Relaxed point defects in AgSPHF (P21/c)

Each is one defect in a periodic cell, named by the atoms that it adds and removes. Nearby atoms may have rearranged, and its site needn't be the most stable one. Unless it was free, the lattice is the bulk crystal's, which may come from another functional.

Pd in place of one Ag atom (Ag15F16H16P16PdS16, charge +1), loosely relaxed in r2SCAN:
80
Lattice="2.4831 8.032 -7.7636 -2.4831 8.032 7.7636 8.6597 0 7.6901" pbc="T T T"
Ag 2.469 10.57 -4.247
H 2.941 7.205 -3.922
P 4.639 9.871 -3.464
F 4.342 8.814 -2.293
S 0.905 10.409 -2.015
S 0.599 6.866 -1.62
H 2.935 5.331 -1.541
S 6.261 6.795 -1.246
Ag 7.08 9.234 -0.84
Pd 1.911 8.635 -0.733
Ag 1.155 1.372 -0.585
P 2.191 6.088 -0.617
F 3.701 11.272 -0.605
F 3.749 3.405 -0.53
H 1.659 12.889 0.036
H 1.701 5.117 0.271
P 3.295 10.059 0.33
P 3.171 2.226 0.387
Ag 9.908 6.698 0.518
Ag 3.986 7.172 0.627
P 8.819 10.155 0.574
S 4.975 9.441 1.226
S 10.435 9.116 1.383
F 2.499 10.919 1.395
F 2.748 3.195 1.597
H 8.213 10.753 1.706
F 7.047 7.278 1.985
H 1.429 6.789 2.248
H 1.664 14.835 2.163
S 4.924 5.384 2.377
S -0.42 13.052 2.411
S 5.057 13.21 2.566
S -0.567 4.984 2.805
Ag 5.649 2.87 2.981
P 6.595 6.248 3.122
F 2.754 0.745 3.307
P 1.138 14.137 3.272
P 1.101 6.096 3.434
F 2.668 8.709 3.453
Ag -0.051 10.588 3.458
Ag 6.012 10.967 3.527
Ag 8.666 5.28 3.907
H 8.281 8.681 3.912
H 0.484 7.189 4.075
F 6.052 7.371 4.113
P 7.485 1.982 4.307
P 2.061 9.874 4.363
Ag 3.066 5.254 4.549
Ag 2.988 13.277 4.568
P 7.818 9.754 4.701
S 3.777 2.816 5.013
S 9.114 2.991 5.139
S 3.713 10.825 5.067
H 6.938 1.305 5.422
F 1.66 8.904 5.576
H 7.175 8.994 5.701
F 6.08 5.083 6.017
H 0.222 5.177 5.996
F 5.925 13.011 5.965
S -1.819 6.979 6.394
S 3.842 6.835 6.454
Ag 4.503 9.312 7.04
P -0.179 5.913 7.129
P 5.444 13.905 7.208
P 5.373 5.8 7.258
F 4.65 4.492 7.811
H 7.157 11.073 7.75
H 6.958 3.293 7.853
F 4.862 12.679 8.05
Ag 1.723 6.859 8.283
P 6.378 10.073 8.372
Ag 6.995 6.602 8.81
S 2.353 9.344 8.825
S 7.812 8.923 9.326
H 5.886 10.882 9.418
F 4.323 7.363 9.787
P 4.029 6.373 11.017
H 5.633 8.893 11.483
Ag 6.204 5.922 11.877
F 3.267 7.472 11.881

Pd in place of one Ag atom (Ag15F16H16P16PdS16, charge -1), loosely relaxed in r2SCAN:
80
Lattice="2.4831 8.032 -7.7636 -2.4831 8.032 7.7636 8.6597 0 7.6901" pbc="T T T"
Ag 2.364 10.556 -4.073
H 2.989 7.281 -3.945
P 4.529 9.8 -3.348
F 4.326 8.644 -2.267
H 2.888 5.394 -1.764
S 0.747 7.122 -1.377
S 6.363 6.798 -1.284
Pd 1.623 9.528 -1.09
P 2.318 5.978 -0.605
Ag 1.184 1.346 -0.455
Ag 6.841 9.322 -0.485
F 3.806 3.342 -0.378
H 1.644 4.811 -0.171
F 3.954 11.537 -0.205
H 1.694 12.81 -0.082
P 3.124 10.221 0.27
P 3.214 2.171 0.538
P 8.833 10.172 0.61
Ag 4.1 6.835 0.785
S 4.773 9.237 1.15
S 10.432 9.088 1.403
F 2.548 10.958 1.594
F 2.798 3.144 1.743
H 8.442 10.954 1.714
F 7.102 7.111 2.086
H 1.63 14.792 2.117
H 1.598 6.832 2.194
S -0.476 5.025 2.485
S 5.046 5.195 2.582
S -0.528 13.118 2.551
S 4.983 13.262 2.559
Ag 5.573 10.757 3.007
Ag 5.672 2.746 3.208
F 2.663 0.772 3.321
P 1.109 6.1 3.297
P 6.673 6.155 3.299
P 1.122 14.161 3.278
Ag -0.087 10.672 3.461
F 2.569 8.721 3.559
H 8.072 8.849 3.793
H 0.458 7.176 3.93
F 6.019 7.324 4.172
Ag 8.709 5.46 4.399
P 1.971 9.906 4.443
P 7.411 9.963 4.351
P 7.535 1.902 4.494
Ag 2.967 5.198 4.562
Ag 2.985 13.309 4.571
S 3.652 2.766 5.14
S 3.623 10.849 5.119
S 9.026 11 5.194
S 9.104 2.995 5.328
H 6.903 9.296 5.49
H 7.076 1.13 5.581
F 1.552 8.949 5.668
F 5.88 4.922 5.976
H 0.35 5.226 5.971
F 5.936 12.898 5.974
S -1.767 6.969 6.333
S 3.81 6.823 6.467
P -0.153 5.898 7.108
Ag 4.472 9.289 7.05
P 5.469 5.908 7.177
P 5.496 13.872 7.174
H 7.016 3.172 7.684
H 7.085 11.069 7.862
F 4.876 4.742 8.1
F 4.88 12.701 8.074
Ag 7.513 6.734 8.189
Ag 7.475 14.726 8.227
Ag 1.702 6.805 8.383
P 6.283 10.084 8.464
S 2.389 9.261 8.972
S 7.627 8.929 9.533
H 5.709 10.913 9.45
F 4.56 7.13 9.783
P 4.153 6.171 11.002
H 5.75 8.914 11.582
F 3.56 7.35 11.903
Ag 6.209 5.385 11.981

Pd in place of one Ag atom (Ag15F16H16P16PdS16, atomic moments summing to 0.7 μB), loosely relaxed in r2SCAN:
80
Lattice="2.4831 8.032 -7.7636 -2.4831 8.032 7.7636 8.6597 0 7.6901" pbc="T T T"
F 5.178 8.769 -4.42
Ag 2.425 10.605 -4.221
H 2.971 7.255 -3.931
P 4.574 9.861 -3.42
F 4.279 8.801 -2.255
H 2.829 5.674 -1.566
S 6.338 6.82 -1.335
Pd 1.679 8.809 -0.732
Ag 6.959 9.318 -0.711
F 3.717 11.29 -0.557
Ag 1.167 1.347 -0.51
F 3.745 3.404 -0.458
P 2.251 6.444 -0.532
H 1.684 12.86 0.02
H 1.839 5.406 0.327
P 3.197 10.08 0.35
P 3.186 2.214 0.451
Ag 4.506 6.859 0.62
P 8.83 10.171 0.571
S 4.906 9.362 1.185
S 10.441 9.106 1.362
F 2.585 11.011 1.497
F 2.772 3.165 1.675
H 8.318 10.841 1.706
F 7.105 7.099 2.026
H 1.646 14.814 2.138
H 1.451 6.915 2.248
S 5.026 5.183 2.496
S -0.484 13.095 2.479
S 5.001 13.23 2.54
S -0.516 5.029 2.587
Ag 5.708 2.713 3.083
P 6.662 6.126 3.228
Ag 5.785 10.808 3.225
P 1.125 14.155 3.276
P 1.089 6.13 3.358
Ag -0.056 10.626 3.438
F 2.628 8.731 3.498
H 8.189 8.731 3.831
H 0.428 7.151 4.068
F 6.038 7.293 4.118
Ag 8.726 5.319 4.187
P 2.025 9.904 4.398
Ag 3.02 5.241 4.492
P 7.638 9.846 4.5
Ag 2.984 13.27 4.536
S 3.716 2.804 5.046
S 3.683 10.841 5.091
S 9.145 2.93 5.208
S 9.326 10.656 5.435
H 7.048 1.164 5.505
F 1.613 8.942 5.615
H 7.056 9.118 5.563
F 5.888 4.944 5.941
F 5.952 12.968 5.923
H 0.299 5.175 6.017
S 9.032 6.911 6.248
S -1.781 6.942 6.347
S 3.794 6.829 6.429
Ag 4.502 9.276 7.034
P -0.156 5.899 7.137
P 5.493 13.894 7.147
P 5.374 5.822 7.181
H 7.105 11.105 7.73
H 6.992 3.261 7.77
F 4.692 4.596 7.949
F 4.864 12.703 8.002
Ag 7.469 14.716 8.235
Ag 1.725 6.832 8.344
Ag 7.302 6.634 8.363
P 6.352 10.096 8.367
S 2.371 9.305 8.87
S 7.78 8.972 9.345
H 5.827 10.907 9.394
F 4.503 7.178 9.785
P 4.12 6.2 10.999
H 5.739 8.801 11.553
Ag 6.261 5.572 11.931
F 3.481 7.358 11.895
P 5.072 9.893 12.149

Pd in place of one Ag atom (Ag15F16H16P16PdS16, charge +3), loosely relaxed in r2SCAN:
80
Lattice="2.4831 8.032 -7.7636 -2.4831 8.032 7.7636 8.6597 0 7.6901" pbc="T T T"
Ag 2.47 10.685 -4.405
F 5.187 8.7 -4.212
H 3.013 7.285 -3.871
P 4.576 9.903 -3.369
H 7.166 7.37 -2.431
F 4.091 8.986 -2.142
H 3.022 5.384 -1.682
S 6.349 6.814 -1.497
S 0.809 7.038 -1.429
P 2.392 5.988 -0.572
Ag 1.415 9.437 -0.574
F 3.692 3.255 -0.529
Pd 6.629 9.481 -0.502
F 4.031 11.377 -0.31
H 1.744 4.846 -0.064
H 1.752 12.794 0.018
P 3.113 2.138 0.441
P 8.459 10.273 0.483
P 3.389 10.23 0.575
Ag 3.992 6.918 0.968
S 10.092 9.211 1.124
S 5.059 9.231 1.314
F 2.683 3.134 1.614
H 8.073 10.996 1.627
F 2.955 11.167 1.786
F 7.135 7.112 2.02
H 1.595 14.954 2.092
H 1.713 6.857 2.222
S -0.38 5.08 2.389
S -0.5 13.197 2.475
S 5.021 5.269 2.614
S 5.117 13.266 2.583
Ag 5.425 2.711 3.215
P 1.15 14.239 3.226
P 1.185 6.117 3.305
P 6.682 6.222 3.275
Ag 0.168 10.819 3.256
Ag 5.776 10.855 3.338
F 2.71 8.755 3.495
H 0.508 7.184 3.933
H 8.262 8.772 3.917
F 6.095 7.428 4.132
Ag 8.746 5.484 4.296
P 2.084 9.904 4.407
Ag 2.972 13.168 4.351
P 7.663 9.902 4.506
Ag 3.085 5.316 4.583
S 9.206 2.923 4.918
S 3.746 2.796 5.191
S 3.707 10.857 5.163
S 9.319 10.975 5.187
F 1.599 8.939 5.579
H 7.197 9.276 5.684
F 5.903 5.017 5.982
H 0.368 5.115 6.016
F 5.959 12.847 6.015
S -1.734 6.848 6.316
S 3.849 6.954 6.459
P -0.084 5.839 7.14
P 5.567 13.884 7.139
P 5.498 6.026 7.165
Ag -1.366 9.22 7.211
Ag 4.422 9.401 7.213
H 6.542 3.209 7.402
F 4.887 4.901 8.121
Ag 7.597 6.715 8.136
F 4.756 12.903 8.061
Ag 7.612 14.686 8.106
Ag 1.813 6.742 8.33
H 6.754 11.422 8.424
P 6.346 10.07 8.533
S 2.274 9.247 8.94
S 8.082 9.167 9.047
F 4.632 7.213 9.83
H 5.725 10.332 9.957
P 4.309 6.154 10.987
H 5.597 8.841 11.496
P 5.22 10.2 11.583
Ag 6.369 5.321 11.879
F 3.781 7.281 12.025

Pd in place of one Ag atom (Ag15F16H16P16PdS16, charge +2, atomic moments summing to 0.8 μB), loosely relaxed in r2SCAN:
80
Lattice="2.4831 8.032 -7.7636 -2.4831 8.032 7.7636 8.6597 0 7.6901" pbc="T T T"
Ag 2.481 10.657 -4.492
F 5.173 8.695 -4.225
H 2.997 7.273 -3.884
P 4.522 9.897 -3.397
H 7.181 7.378 -2.446
F 4.027 8.969 -2.182
H 3.038 5.411 -1.67
S 6.359 6.855 -1.498
S 0.799 7.028 -1.425
Ag 1.409 9.452 -0.657
P 2.388 5.993 -0.559
F 3.777 3.301 -0.491
Pd 6.758 9.465 -0.516
F 3.999 11.417 -0.309
H 1.748 4.832 -0.084
H 1.726 12.806 -0.008
P 3.166 2.169 0.446
P 3.364 10.223 0.526
P 8.599 10.213 0.509
Ag 3.973 6.918 1.005
S 5.016 9.242 1.247
S 10.283 9.166 1.196
F 2.733 3.154 1.629
H 8.262 10.942 1.668
F 2.901 11.127 1.762
F 7.111 7.12 2.039
H 1.59 14.934 2.091
H 1.712 6.867 2.231
S -0.4 5.113 2.407
S -0.497 13.172 2.477
S 5.017 5.253 2.626
S 5.099 13.278 2.571
Ag 0.18 10.788 3.232
Ag 5.766 10.834 3.22
P 1.144 14.226 3.227
Ag 5.408 2.703 3.286
P 1.169 6.147 3.32
P 6.666 6.214 3.285
F 2.732 8.727 3.539
H 0.496 7.237 3.914
H 8.216 8.766 3.932
F 6.075 7.41 4.155
Ag 8.736 5.479 4.299
P 2.097 9.901 4.41
Ag 2.977 13.182 4.365
P 7.622 9.925 4.468
Ag 3.007 5.278 4.631
S 9.217 2.916 4.912
S 9.289 10.985 5.133
S 3.665 2.798 5.184
S 3.715 10.862 5.153
F 1.598 8.965 5.602
H 7.138 9.34 5.662
F 5.888 4.987 5.968
H 0.353 5.137 6.002
F 5.944 12.869 6.017
S -1.748 6.888 6.315
S 3.844 6.927 6.474
P -0.11 5.858 7.124
P 5.562 13.907 7.147
P 5.491 5.978 7.165
Ag 4.421 9.385 7.194
Ag -1.322 9.254 7.25
H 6.75 3.201 7.537
F 4.884 4.844 8.108
Ag 7.577 6.692 8.137
F 4.735 12.93 8.061
Ag 7.563 14.725 8.155
Ag 1.787 6.755 8.327
P 6.325 10.067 8.538
H 6.713 11.427 8.455
S 8.072 9.169 9.017
S 2.309 9.252 8.959
F 4.648 7.189 9.803
H 5.703 10.301 9.968
P 4.299 6.153 10.976
H 5.587 8.832 11.522
P 5.213 10.193 11.604
Ag 6.343 5.342 11.906
F 3.762 7.309 11.981
